Relaxed surfaces of Tb2GeCaAl2Te8 (P21/m)

Miller indices refer to the conventional cell with roughly a = 15.2 Å, b = 8.7 Å, c = 7.1 Å, beta = 90.2°. A slab's termination, or an adsorbate's site, needn't be the most stable one. Unless it was free, the lattice is the bulk crystal's, which may come from another functional.

A (100) slab (4 Al, 2 Ca, 2 Ge, 4 Tb and 16 Te atoms), relaxed in r2SCAN+rVV10 with the first 12 atoms held:
28
Lattice="7.0678 0 0 0 8.7991 0 0 0 30.7765" pbc="T T F"
Te 5.223 6.599 12.693
Al 2.779 2.2 13.014
Te 5.392 2.2 13.007
Te 1.663 0.158 14.213
Te 1.663 4.241 14.213
Ca 3.508 6.599 15.304
Ge 7.046 2.2 15.547
Te 5.34 4.478 16.713
Te 5.34 8.721 16.713
Te 1.82 6.599 17.898
Al 6.292 6.599 17.926
Te 1.721 2.2 18.002
Ge 0.071 6.599 8.191
Te 5.434 4.566 8.981
Te 5.434 8.633 8.981
Al 4.389 6.599 10.222
Te 1.75 6.599 10.443
Te 1.922 2.2 10.513
Tb 0.022 0.068 11.615
Tb 0.022 4.332 11.615
Tb 3.544 4.446 19.192
Tb 3.544 8.752 19.192
Te 5.35 6.599 20.378
Al 0.843 2.2 20.474
Te 5.296 2.2 20.457
Te 1.678 0.031 21.696
Te 1.678 4.368 21.696
Ca 3.411 2.2 22.722

A (10-1) slab (8 Al, 4 Ca, 4 Ge, 8 Tb and 32 Te atoms), relaxed in r2SCAN+rVV10:
56
Lattice="8.7991 0 0 0 16.7101 0 0 0 27.8863" pbc="T T F"
Te 0.034 9.912 7.911
Te 4.365 9.912 7.911
Al 2.2 8.633 8.021
Te 6.599 0.176 8.601
Te 2.2 0.332 8.643
Ca 2.2 11.826 9.119
Ge 2.2 2.991 9.28
Al 6.599 14.474 9.336
Te 2.2 6.539 9.469
Te 6.599 6.461 9.608
Te 4.48 13.592 10.397
Te 8.718 13.592 10.397
Tb 4.484 8.3 10.605
Tb 8.715 8.3 10.605
Tb 0.071 -0.001 10.757
Tb 4.329 -0.001 10.757
Te 0.193 3.008 11.244
Te 4.207 3.008 11.244
Te 2.2 10.177 11.719
Te 6.599 10.201 11.849
Ca 6.599 4.969 12.232
Ge 6.599 12.965 12.617
Al 2.2 2.324 12.824
Te 6.599 16.105 12.83
Te 2.2 16.416 12.976
Te 4.466 6.923 13.4
Te 8.733 6.923 13.4
Al 6.599 8.429 13.822
Al 2.2 11.26 14.065
Te 0.066 12.765 14.486
Te 4.334 12.765 14.486
Te 6.599 3.272 14.91
Al 6.599 0.654 15.063
Te 2.2 3.584 15.057
Ge 2.2 6.723 15.269
Ca 2.2 14.719 15.654
Te 2.2 9.487 16.038
Te 6.599 9.511 16.167
Te 4.592 16.68 16.643
Te 8.606 16.68 16.643
Tb 4.471 2.979 17.13
Tb 8.728 2.979 17.13
Tb 0.084 11.388 17.281
Tb 4.316 11.388 17.281
Te 0.081 6.097 17.489
Te 4.319 6.097 17.489
Te 2.2 13.228 18.278
Te 6.599 13.15 18.418
Al 2.2 5.215 18.551
Ge 6.599 16.698 18.606
Ca 6.599 7.862 18.767
Te 6.599 2.646 19.244
Te 2.2 2.803 19.285
Al 6.599 11.055 19.865
Te 4.434 9.776 19.975
Te 8.765 9.776 19.975

A (100) slab (4 Al, 2 Ca, 2 Ge, 4 Tb and 16 Te atoms), relaxed in r2SCAN+rVV10 with the first 12 atoms held:
28
Lattice="7.0678 0 0 0 8.7991 0 0 0 30.2915" pbc="T T F"
Te 5.223 6.599 12.45
Al 2.779 2.2 12.771
Te 5.392 2.2 12.764
Te 1.663 0.158 13.971
Te 1.663 4.241 13.971
Ca 3.508 6.599 15.062
Ge 7.046 2.2 15.304
Te 5.34 4.478 16.47
Te 5.34 8.721 16.47
Te 1.82 6.599 17.655
Al 6.292 6.599 17.684
Te 1.721 2.2 17.759
Te 5.668 4.676 8.661
Te 5.668 8.523 8.661
Ca 4.504 2.2 9.668
Al 4.455 6.599 9.908
Te 1.871 6.599 9.973
Te 1.655 2.2 10.3
Tb 0.089 4.573 11.334
Tb 0.089 8.626 11.334
Tb 3.529 0.063 18.96
Tb 3.529 4.336 18.96
Te 5.294 6.599 20.133
Al 0.577 2.2 20.194
Te 5.08 2.2 20.509
Te 1.671 0.071 21.425
Te 1.671 4.328 21.425
Ge 0.2 6.599 22.042

A (101) slab (8 Al, 4 Ca, 4 Ge, 8 Tb and 32 Te atoms), relaxed in r2SCAN+rVV10:
56
Lattice="8.7991 0 0 0 16.7323 0 0 0 27.9976" pbc="T T F"
Te 4.478 15.108 8.172
Te 8.721 15.108 8.172
Al 6.599 16.449 8.168
Te 2.2 8.085 8.55
Te 6.599 7.826 8.566
Al 2.2 10.506 9.237
Ca 6.599 4.958 9.354
Ge 6.599 13.474 9.375
Te 6.599 1.822 9.604
Te 2.2 2.052 9.811
Te 0.033 11.387 10.209
Te 4.367 11.387 10.209
Tb 4.504 8.256 10.686
Tb 8.695 8.256 10.686
Tb 0.153 0.117 10.805
Tb 4.247 0.117 10.805
Te 4.455 5.287 11.472
Te 8.743 5.287 11.472
Te 6.599 14.944 11.764
Te 2.2 14.938 12.036
Ge 2.2 3.403 12.336
Ca 2.2 11.793 12.472
Al 6.599 6.064 12.832
Te 2.2 8.721 12.792
Te 6.599 8.697 12.886
Te 0.152 1.605 13.464
Te 4.248 1.605 13.464
Al 2.2 0.057 13.927
Al 6.599 13.678 14.071
Te 4.551 12.13 14.534
Te 8.647 12.13 14.534
Te 2.2 5.039 15.112
Te 6.599 5.015 15.205
Al 2.2 7.672 15.165
Ca 6.599 1.942 15.525
Ge 6.599 10.333 15.662
Te 6.599 15.53 15.961
Te 2.2 15.524 16.234
Te 0.056 8.449 16.526
Te 4.344 8.449 16.526
Tb 4.552 13.619 17.193
Tb 8.646 13.619 17.193
Tb 0.104 5.48 17.312
Tb 4.295 5.48 17.312
Te 4.432 2.349 17.789
Te 8.767 2.349 17.789
Te 6.599 11.684 18.187
Te 2.2 11.914 18.393
Ge 2.2 0.262 18.623
Ca 2.2 8.778 18.644
Al 6.599 3.23 18.76
Te 6.599 5.651 19.448
Te 2.2 5.909 19.431
Al 2.2 14.019 19.83
Te 0.078 15.36 19.825
Te 4.322 15.36 19.825

A (20-1) slab (8 Al, 4 Ca, 4 Ge, 8 Tb and 32 Te atoms), relaxed in r2SCAN+rVV10 with the first 28 atoms held:
56
Lattice="8.7991 0 0 0 20.7054 0 0 0 28.8555" pbc="T T F"
Te 2.2 10.103 12.465
Te 2.2 20.294 12.466
Te 6.599 9.758 12.556
Te 6.599 20.285 12.609
Ge 2.2 17.309 12.863
Tb 0 1.688 12.969
Tb 4.4 1.688 12.969
Ge 6.599 6.772 13.076
Te 2.2 3.796 13.329
Te 2.2 14.323 13.383
Te 6.599 3.787 13.473
Te 6.599 13.978 13.473
Al 6.599 11.534 14.473
Te 0.158 17.481 15.005
Te 4.241 17.481 15.005
Te 0.078 7.081 15.119
Te 4.321 7.081 15.119
Al 2.2 5.544 15.249
Ca 2.2 9.361 15.5
Tb 0 14.449 15.556
Tb 4.4 14.449 15.556
Ca 6.599 19.536 15.611
Al 6.599 2.648 15.863
Te 4.478 1.111 15.993
Te 8.721 1.111 15.993
Te 4.558 11.416 16.107
Te 8.641 11.416 16.107
Al 2.2 17.363 16.639
Ge 2.2 12.156 8.121
Te 6.599 9.284 8.201
Te 2.2 9.441 8.233
Al 6.599 7.189 9.604
Te 0.041 2.232 9.846
Te 4.358 2.232 9.846
Te 0.135 12.825 9.902
Te 4.265 12.825 9.902
Al 2.2 1.054 10.316
Ca 2.2 4.468 10.341
Tb 0.045 9.818 10.31
Tb 4.354 9.818 10.31
Te 4.472 6.668 10.869
Te 8.727 6.668 10.869
Al 2.2 12.537 11.464
Te 2.2 4.414 17.62
Te 6.599 4.548 17.644
Te 6.599 14.829 17.646
Te 2.2 15.119 17.81
Ge 6.599 12.096 17.936
Tb 0.165 6.628 18.142
Tb 4.235 6.628 18.142
Te 2.2 8.768 18.534
Te 6.599 8.648 18.806
Ca 6.599 3.808 20.49
Al 6.599 7.039 20.738
Te 4.435 5.803 21.224
Te 8.763 5.803 21.224
